Relaxed structures: Pm-3m FeCo(110) on Fm-3m Li2S(111)

5 cells of FeCo(110) on 4 of Li2S(111), with [1-10] along [10-1]; the film is strained by +0.1% and −1.9% in the plane and +1.0% along its normal. The learned potential PET-MAD placed the film on the substrate, for up to three pairs of terminations. DFT then relaxed up to 6 Å on each side of the interface, with the rest of the substrate held and the rest of the film rigid, and the same atoms of each slab alone.

The interface (30 Co, 30 Fe, 48 Li and 24 S atoms), relaxed in r2SCAN+rVV10:
132
Lattice="4.0021 0 0 0 13.8636 0 0 0 44.8" pbc="T T F"
Li 0.004 0.002 7.199
Li 2.005 3.468 7.199
Li 0.004 6.934 7.199
Li 2.005 10.399 7.199
S 2.005 1.157 7.859
S 0.004 4.623 7.859
S 2.005 8.089 7.859
S 0.004 11.555 7.859
Li 0.004 2.313 8.704
Li 2.005 5.779 8.704
Li 0.004 9.245 8.704
Li 2.005 12.711 8.704
Li 2.002 1.155 10.315
Li 0.001 4.621 10.315
Li 2.002 8.086 10.315
Li 0.001 11.553 10.315
S 0.001 2.311 11.143
S 2.002 5.777 11.143
S 0.001 9.242 11.143
S 2.002 12.708 11.143
Li 0 0 11.943
Li 2.001 3.466 11.943
Li 0 6.932 11.943
Li 2.001 10.398 11.943
Li 0 2.311 13.577
Li 2.001 5.777 13.577
Li 0 9.242 13.577
Li 2.001 12.708 13.577
S 0 0 14.394
S 2.001 3.466 14.394
S 0 6.932 14.394
S 2.001 10.398 14.394
Li 2.001 1.155 15.211
Li 0 4.621 15.211
Li 2.001 8.087 15.211
Li 0 11.553 15.211
Li 0 0 16.845
Li 2.001 3.466 16.845
Li 0 6.932 16.845
Li 2.001 10.398 16.845
S 2.001 1.155 17.662
S 0 4.621 17.662
S 2.001 8.087 17.662
S 0 11.553 17.662
Li 0 2.311 18.479
Li 2.001 5.777 18.479
Li 0 9.242 18.479
Li 2.001 12.708 18.479
Li 2.001 1.155 20.112
Li 0 4.621 20.112
Li 2.001 8.087 20.112
Li 0 11.553 20.112
S 0.001 2.314 20.944
S 2.002 5.804 20.923
S 2.002 12.692 20.93
S 0.001 9.211 20.954
Li 0.001 6.85 21.602
Li 2.003 10.409 21.715
Li 0 13.842 21.776
Li 2.002 3.566 21.86
Li 0.003 9.537 23.31
Li 0 2.18 23.353
Li 2.004 12.707 23.436
S 2.003 10.363 24.161
S 2.002 3.334 24.293
S 0.006 13.808 24.266
Li 3.997 11.61 25.23
Li 2.004 1.008 25.28
Li 2.008 5.382 25.419
Li 0.005 3.492 25.551
Li 2 8.663 25.735
S 3.998 6.76 26.073
Fe 3.973 13.637 27.796
Fe 3.975 5.202 27.887
Co 1.971 6.707 27.874
Fe 3.973 8.211 27.918
Fe 3.973 2.467 27.992
Co 1.972 3.853 27.984
Fe 3.974 10.859 27.988
Co 1.971 12.224 28.016
Co 1.974 1.145 28.07
Co 1.972 9.523 28.105
Co 3.974 3.917 29.942
Fe 1.973 5.308 29.886
Co 3.973 6.686 29.905
Fe 1.973 8.059 29.927
Fe 1.972 13.613 29.936
Co 3.973 1.124 29.968
Fe 1.973 2.527 29.959
Co 3.973 9.466 29.98
Fe 1.973 10.876 29.977
Co 3.973 12.253 29.957
Fe 3.974 5.307 31.946
Co 1.973 6.682 31.947
Co 1.973 1.144 31.968
Fe 3.974 2.534 31.963
Co 1.973 3.923 31.956
Fe 3.974 8.064 31.954
Co 1.973 9.457 31.969
Fe 3.974 10.849 31.971
Co 1.973 12.239 31.976
Fe 3.974 13.622 31.97
Co 3.975 1.143 33.969
Fe 1.974 2.529 33.969
Co 3.975 3.915 33.969
Fe 1.974 5.302 33.969
Co 3.975 6.688 33.969
Fe 1.974 8.075 33.969
Co 3.975 9.461 33.969
Fe 1.974 10.847 33.969
Co 3.975 12.234 33.969
Fe 1.974 13.62 33.969
Co 1.974 1.143 35.99
Fe 3.975 2.529 35.99
Co 1.974 3.915 35.99
Fe 3.975 5.302 35.99
Co 1.974 6.688 35.99
Fe 3.975 8.075 35.99
Co 1.974 9.461 35.99
Fe 3.975 10.847 35.99
Co 1.974 12.234 35.99
Fe 3.975 13.62 35.99
Co 3.975 1.143 38.01
Fe 1.974 2.529 38.01
Co 3.975 3.915 38.01
Fe 1.974 5.302 38.01
Co 3.975 6.688 38.01
Fe 1.974 8.075 38.01
Co 3.975 9.461 38.01
Fe 1.974 10.847 38.01
Co 3.975 12.234 38.01
Fe 1.974 13.62 38.01

The strained slab of Pm-3m FeCo(110) alone (30 Co and 30 Fe atoms), relaxed in r2SCAN+rVV10:
60
Lattice="4.0021 0 0 0 13.8636 0 0 0 24" pbc="T T F"
Fe 3.121 2.541 6.972
Fe 3.121 5.314 6.972
Fe 3.121 8.087 6.972
Fe 3.121 10.859 6.972
Fe 3.121 13.632 6.972
Co 1.12 1.155 7.075
Co 1.12 3.928 7.075
Co 1.12 6.7 7.075
Co 1.12 9.473 7.075
Co 1.12 12.246 7.075
Co 3.121 1.155 9.002
Fe 1.12 2.541 8.98
Co 3.121 3.928 9.002
Fe 1.12 5.314 8.98
Co 3.121 6.7 9.002
Fe 1.12 8.087 8.98
Co 3.121 9.473 9.002
Fe 1.12 10.859 8.98
Co 3.121 12.246 9.002
Fe 1.12 13.632 8.98
Co 1.118 1.155 11.011
Fe 3.119 2.541 11.005
Co 1.118 3.928 11.011
Fe 3.119 5.314 11.005
Co 1.118 6.7 11.011
Fe 3.119 8.087 11.005
Co 1.118 9.473 11.011
Fe 3.119 10.859 11.005
Co 1.118 12.246 11.011
Fe 3.119 13.632 11.005
Co 3.119 1.155 13.01
Fe 1.118 2.541 13.01
Co 3.119 3.928 13.01
Fe 1.118 5.314 13.01
Co 3.119 6.7 13.01
Fe 1.118 8.087 13.01
Co 3.119 9.473 13.01
Fe 1.118 10.859 13.01
Co 3.119 12.246 13.01
Fe 1.118 13.632 13.01
Co 1.118 1.155 15.031
Fe 3.119 2.541 15.031
Co 1.118 3.928 15.031
Fe 3.119 5.314 15.031
Co 1.118 6.7 15.031
Fe 3.119 8.087 15.031
Co 1.118 9.473 15.031
Fe 3.119 10.859 15.031
Co 1.118 12.246 15.031
Fe 3.119 13.632 15.031
Co 3.119 1.155 17.051
Fe 1.118 2.541 17.051
Co 3.119 3.928 17.051
Fe 1.118 5.314 17.051
Co 3.119 6.7 17.051
Fe 1.118 8.087 17.051
Co 3.119 9.473 17.051
Fe 1.118 10.859 17.051
Co 3.119 12.246 17.051
Fe 1.118 13.632 17.051
